Relaxed surfaces of Ta8W (I4/mmm)

Miller indices refer to the conventional cell with roughly a = 9.9 Å, c = 3.3 Å. A slab's termination, or an adsorbate's site, needn't be the most stable one. Unless it was free, the lattice is the bulk crystal's, which may come from another functional.

A (110) slab with Ta12 beyond the crystal's formula (20 Ta and 1 W atoms), relaxed in r2SCAN+rVV10:
21
Lattice="3.2649 0 0 1.6325 6.9669 0 0 0 28.8338" pbc="T T F"
Ta 1.632 0 7.518
Ta 3.265 2.319 7.508
Ta 1.632 4.648 7.508
Ta 0 0 9.775
Ta 1.632 2.32 9.757
Ta 3.265 4.647 9.757
Ta 3.265 2.331 12.082
Ta 1.632 4.636 12.082
Ta 1.632 0 12.155
W 0 0 14.417
Ta 1.632 2.28 14.417
Ta 3.265 4.687 14.417
Ta 1.632 0 16.678
Ta 3.265 2.331 16.752
Ta 1.632 4.636 16.752
Ta 0 0 19.058
Ta 1.632 2.32 19.076
Ta 3.265 4.647 19.076
Ta 1.632 0 21.315
Ta 3.265 2.319 21.326
Ta 1.632 4.648 21.326

A (110) slab with Ta6 beyond the crystal's formula (14 Ta and 1 W atoms), relaxed in r2SCAN+rVV10:
15
Lattice="3.2649 0 0 1.6325 6.9669 0 0 0 24.2912" pbc="T T F"
Ta 0 0 7.595
Ta 1.632 2.314 7.581
Ta 3.265 4.653 7.581
Ta 3.265 2.328 9.82
Ta 1.632 4.639 9.82
Ta 1.632 0 9.889
W 0 0 12.146
Ta 1.632 2.278 12.146
Ta 3.265 4.689 12.146
Ta 1.632 0 14.402
Ta 3.265 2.328 14.471
Ta 1.632 4.639 14.471
Ta 0 0 16.696
Ta 1.632 2.314 16.71
Ta 3.265 4.653 16.71

A (110) slab (16 Ta and 2 W atoms), relaxed in r2SCAN+rVV10:
18
Lattice="3.2649 0 0 1.6325 6.9669 0 0 0 26.5265" pbc="T T F"
Ta 3.265 2.346 7.522
Ta 1.632 4.621 7.522
Ta 1.632 0 7.626
W 0 0 9.8
Ta 1.632 2.29 9.781
Ta 3.265 4.676 9.781
Ta 1.632 0 12.053
Ta 3.265 2.333 12.106
Ta 1.632 4.634 12.106
Ta 1.632 2.333 14.42
Ta 3.265 4.634 14.42
Ta 0 0 14.473
W 1.632 0 16.727
Ta 3.265 2.29 16.745
Ta 1.632 4.676 16.745
Ta 0 0 18.9
Ta 1.632 2.346 19.005
Ta 3.265 4.621 19.005

A (110) slab with Ta6 beyond the crystal's formula (38 Ta and 4 W atoms), relaxed in r2SCAN+rVV10:
42
Lattice="6.5298 0 0 1.6325 6.9669 0 0 0 28.8338" pbc="T T F"
Ta 4.897 0 7.514
Ta 3.227 2.273 7.51
Ta 6.569 2.275 7.513
Ta 1.67 4.694 7.51
Ta 4.858 4.692 7.513
W 1.632 0 7.617
Ta 4.901 2.314 9.744
Ta 6.527 4.653 9.744
Ta 0.014 0 9.77
Ta 3.251 0 9.77
Ta 1.629 2.334 9.774
Ta 3.268 4.632 9.774
Ta 3.27 2.33 12.082
Ta 6.525 2.332 12.082
Ta 1.628 4.636 12.082
Ta 4.902 4.634 12.082
Ta 1.632 0 12.163
Ta 4.897 0 12.151
W 0 0 14.417
W 3.265 0 14.417
Ta 1.632 2.279 14.418
Ta 4.897 2.279 14.416
Ta 3.265 4.688 14.418
Ta 6.53 4.688 14.416
Ta 1.632 0 16.683
Ta 4.897 0 16.67
Ta 3.26 2.332 16.752
Ta 6.534 2.33 16.752
Ta 1.637 4.634 16.752
Ta 4.893 4.636 16.752
Ta 3.279 0 19.064
Ta 6.516 0 19.064
Ta 1.636 2.314 19.09
Ta 4.894 2.334 19.06
Ta 6.533 4.632 19.06
Ta 3.262 4.653 19.09
W 4.897 0 21.217
Ta 1.632 0 21.319
Ta 3.304 2.275 21.32
Ta 6.492 2.273 21.324
Ta 1.593 4.692 21.32
Ta 4.935 4.694 21.324

A (110) slab with Ta4W2 beyond the crystal's formula (12 Ta and 3 W atoms), relaxed in r2SCAN+rVV10:
15
Lattice="3.2649 0 0 1.6325 6.9669 0 0 0 24.2912" pbc="T T F"
Ta 1.632 2.406 7.575
Ta 1.632 6.884 7.586
W 3.265 4.662 7.667
Ta 3.265 2.32 9.819
Ta 1.632 4.639 9.813
Ta 1.632 0.008 9.888
W 0 0 12.146
Ta 1.632 2.278 12.141
Ta 3.265 4.689 12.15
Ta 3.265 6.959 14.403
Ta 3.265 2.327 14.478
Ta 1.632 4.647 14.472
W 1.632 2.305 16.624
Ta 3.265 0.082 16.705
Ta 3.265 4.561 16.716

A (110) slab with Ta6W3 beyond the crystal's formula (14 Ta and 4 W atoms), relaxed in r2SCAN+rVV10:
18
Lattice="3.2649 0 0 1.6325 6.9669 0 0 0 26.5265" pbc="T T F"
Ta 1.633 4.506 7.513
Ta 1.632 0.07 7.628
W 3.265 2.338 7.613
Ta 1.633 2.297 9.778
Ta 3.265 4.692 9.772
W 1.632 6.958 9.794
Ta 3.265 2.333 12.116
Ta 1.632 4.635 12.109
Ta 3.265 6.966 12.058
Ta 1.633 2.332 14.418
Ta 3.265 4.634 14.411
Ta 0 0.001 14.469
W 1.633 0.009 16.733
Ta 1.632 4.669 16.748
Ta 3.265 2.275 16.754
W 3.265 4.629 18.913
Ta 1.633 6.897 18.899
Ta 1.632 2.461 19.014
